Relaxed surfaces of TaTiSi (Fmmm)

Miller indices refer to the conventional cell with roughly a = 8.7 Å, b = 8.7 Å, c = 5.0 Å. A slab's termination, or an adsorbate's site, needn't be the most stable one. Unless it was free, the lattice is the bulk crystal's, which may come from another functional.

A (111) slab (8 Si, 8 Ta and 8 Ti atoms), relaxed in r2SCAN:
24
Lattice="4.9909 0 0 1.249 4.8778 0 0 0 29.1574" pbc="T T F"
Ti 2.401 0.602 7.618
Si 3.737 2.916 7.681
Ta 1.227 3.625 8.285
Ta 5.004 1.228 9.35
Si 2.521 1.965 9.749
Ti 3.779 4.227 10.076
Ti 1.207 3.614 11.305
Si 1.244 1.006 11.668
Ta 3.738 1.725 12.039
Ta 3.736 4.194 13.253
Si 4.984 0.038 13.61
Ti 1.289 2.308 13.954
Ti 3.696 1.699 15.203
Si 4.993 3.968 15.548
Ta 2.498 4.691 15.905
Ta 1.247 2.281 17.118
Si 3.742 3.001 17.49
Ti 3.778 0.392 17.852
Ti 2.456 4.658 19.081
Si 2.464 2.042 19.408
Ta 4.973 2.778 19.808
Ta 3.758 0.381 20.872
Si 1.249 1.091 21.477
Ti 2.585 3.404 21.539

A (101) slab (10 Si, 10 Ta and 10 Ti atoms), relaxed in r2SCAN:
30
Lattice="5.0352 0 0 0 8.6429 0 0 0 24.9368" pbc="T T F"
Ta 1.311 0 7.821
Si 0.005 2.198 7.962
Si 0.005 6.445 7.962
Ti 2.487 2.881 8.283
Ti 2.487 5.762 8.283
Ta 3.791 0 8.867
Ta 0.106 4.321 9.473
Ti 1.325 1.394 10.269
Si 3.864 2.178 10.311
Si 3.864 6.465 10.311
Ti 1.325 7.249 10.269
Ta 2.467 4.321 10.948
Ta 3.93 0 11.777
Si 2.601 2.165 12.468
Ti 0.083 2.945 12.468
Ti 0.083 5.698 12.468
Si 2.601 6.478 12.468
Ta 1.271 0 13.16
Ta 2.734 4.321 13.989
Si 1.338 2.178 14.626
Si 1.338 6.465 14.626
Ti 3.876 1.394 14.668
Ti 3.876 7.249 14.668
Ta 0.06 4.321 15.464
Ta 1.411 0 16.07
Ti 2.714 2.881 16.653
Ti 2.714 5.762 16.653
Si 0.161 2.198 16.975
Si 0.161 6.445 16.975
Ta 3.891 0 17.116

A (131) slab (10 Si, 10 Ta and 10 Ti atoms), relaxed in r2SCAN:
30
Lattice="5.0352 0 0 1.3211 7.8092 0 0 0 25.6984" pbc="T T F"
Si 1.392 2.97 7.367
Ta 5.173 7.358 7.87
Ti 2.547 5.263 8.105
Ti 3.794 2.518 8.177
Ta 1.249 0.627 8.47
Si 5.073 4.787 8.463
Si 3.822 6.6 9.88
Ta 1.355 3.066 10.055
Ti 3.8 1.013 10.413
Ti 1.289 6.166 10.459
Ta 3.769 4.188 10.79
Si 1.285 0.611 11.063
Si 5.074 2.427 12.258
Ta 3.925 6.655 12.492
Ti 1.331 4.647 12.796
Ti 2.55 1.991 12.903
Ta 6.311 7.793 13.206
Si 3.842 4.211 13.441
Si 2.596 6.028 14.635
Ta 5.146 2.451 14.908
Ti 2.591 0.473 15.239
Ti 5.116 5.625 15.285
Ta 2.525 3.572 15.644
Si 0.058 0.039 15.819
Si 3.842 1.851 17.236
Ta 2.632 6.011 17.229
Ti 5.121 4.12 17.522
Ti 1.333 1.375 17.594
Ta 5.064 7.09 17.829
Si 2.488 3.668 18.332

A (311) slab (10 Si, 10 Ta and 10 Ti atoms), relaxed in r2SCAN:
30
Lattice="4.9909 0 0 -1.2438 7.8219 0 0 0 25.7766" pbc="T T F"
Si 2.511 3.736 7.382
Ti 0.03 7.203 7.795
Ta 3.724 1.409 8.123
Ta -0.066 4.114 8.208
Si 1.246 1.892 8.454
Ti 2.478 6.071 8.487
Si 0.002 0.086 9.891
Ti 2.533 3.641 10.067
Ta -0.013 5.647 10.39
Ta 2.484 0.582 10.501
Ti -0.034 2.506 10.809
Si 2.482 6.117 11.088
Si 1.233 4.312 12.291
Ti 0.042 0.081 12.51
Ta 2.51 2.077 12.81
Ta 3.724 4.767 12.966
Ti 1.201 6.763 13.266
Si 0.01 2.532 13.486
Si 3.753 0.727 14.689
Ti 1.278 4.338 14.967
Ta 3.751 6.263 15.276
Ta 1.257 1.197 15.387
Ti 3.701 3.203 15.71
Si 1.242 6.759 15.885
Ti 3.757 0.773 17.29
Si -0.002 4.952 17.323
Ta 1.31 2.73 17.568
Ta 2.511 5.435 17.654
Ti -0.03 7.463 17.982
Si 3.723 3.108 18.395

A (011) slab (10 Si, 10 Ta and 10 Ti atoms), relaxed in r2SCAN:
30
Lattice="4.9909 0 0 0 8.7451 0 0 0 24.9375" pbc="T T F"
Ti 0.019 0 7.793
Si 3.645 2.194 7.949
Si 3.645 6.552 7.949
Ta 1.117 2.987 8.318
Ta 1.117 5.759 8.318
Ti 2.498 0 8.911
Ti 3.75 4.373 9.426
Ta 0.001 1.411 10.272
Si 2.523 2.199 10.316
Si 2.523 6.547 10.316
Ta 0.001 7.334 10.272
Ti 1.163 4.373 10.965
Ti 2.545 0 11.778
Si 1.246 2.186 12.469
Ta 3.742 3.012 12.469
Ta 3.742 5.733 12.469
Si 1.246 6.559 12.469
Ti 4.939 0 13.159
Ti 1.33 4.373 13.972
Si 4.961 2.199 14.621
Si 4.961 6.547 14.621
Ta 2.492 1.411 14.666
Ta 2.492 7.334 14.666
Ti 3.734 4.373 15.511
Ti 4.985 0 16.026
Ta 1.376 2.987 16.62
Ta 1.376 5.759 16.62
Si 3.838 2.194 16.988
Si 3.838 6.552 16.988
Ti 2.474 0 17.144
